Relaxed point defects in Pb3SnTe4 (P4/mmm)

Each is one defect in a periodic cell, named by the atoms that it adds and removes. Nearby atoms may have rearranged, and its site needn't be the most stable one. Unless it was free, the lattice is the bulk crystal's, which may come from another functional.

One interstitial O atom (OPb24Sn8Te32), relaxed in r2SCAN+rVV10 with the lattice free:
65
Lattice="-9.1046 -9.2138 0 -9.0992 9.2085 0 27.3057 0.0079 -12.9277" pbc="T T T"
Pb 18.235 -4.57 -12.912
Pb 22.715 -4.584 -12.915
Te 11.387 -2.288 -12.926
Pb 18.158 0.019 -12.924
Pb 22.791 0.036 -12.925
Te 11.383 2.282 -12.924
Pb 11.367 -6.924 -9.697
Te 9.11 -4.611 -9.658
Te 13.664 -4.613 -9.663
Pb 6.79 -2.351 -9.706
Pb 11.381 -2.283 -9.697
Pb 15.95 -2.349 -9.684
Te 4.587 0.018 -9.658
Te 9.087 -0.033 -9.665
Te 13.683 -0.024 -9.663
Te 18.19 0.021 -9.657
Pb 11.366 2.207 -9.693
Pb 6.855 2.353 -9.691
Pb 15.909 2.352 -9.689
Te 9.162 4.605 -9.656
Te 13.615 4.602 -9.652
Pb 11.386 6.982 -9.706
Te 6.729 -6.946 -6.467
O 2.325 -5.316 -6.467
Sn 9.128 -4.48 -6.467
Sn 0.332 -4.39 -6.467
Sn 4.275 -4.374 -6.467
Te 6.867 -2.291 -6.467
Te -2.211 -2.248 -6.467
Te 2.291 -2.063 -6.467
Sn -4.335 -0.047 -6.467
Sn 8.842 -0.048 -6.467
Sn -0.179 0.112 -6.467
Sn 4.626 0.223 -6.467
Te 11.319 1.861 -6.467
Te 2.336 2.326 -6.467
Te 6.92 2.254 -6.467
Sn 4.421 4.621 -6.467
Te 2.296 6.78 -6.467
Te -4.54 -4.619 -3.271
Te 0.058 -4.609 -3.277
Te -9.117 -0.038 -3.269
Te -4.521 -0.03 -3.27
Te -0.014 0.016 -3.276
Te 4.587 0.018 -3.275
Te -4.589 4.597 -3.281
Te 0.011 4.598 -3.275
Pb -2.249 -6.861 -3.243
Pb -2.254 -2.354 -3.249
Pb -6.823 -2.288 -3.236
Pb 2.281 -2.232 -3.227
Pb -6.838 2.202 -3.24
Pb -2.295 2.347 -3.245
Pb 2.268 2.285 -3.236
Pb -2.31 6.858 -3.227
Te -11.37 -6.898 -0.003
Te -11.372 -2.325 0
Te -6.817 -2.293 -0.007
Pb -13.616 0.026 -0.009
Pb -0.046 0.013 -0.01
Te -11.367 2.313 -0.002
Te -6.821 2.277 -0.009
Pb -9.068 4.634 -0.021
Pb -4.588 4.62 -0.018
Te -11.37 6.886 -0.006
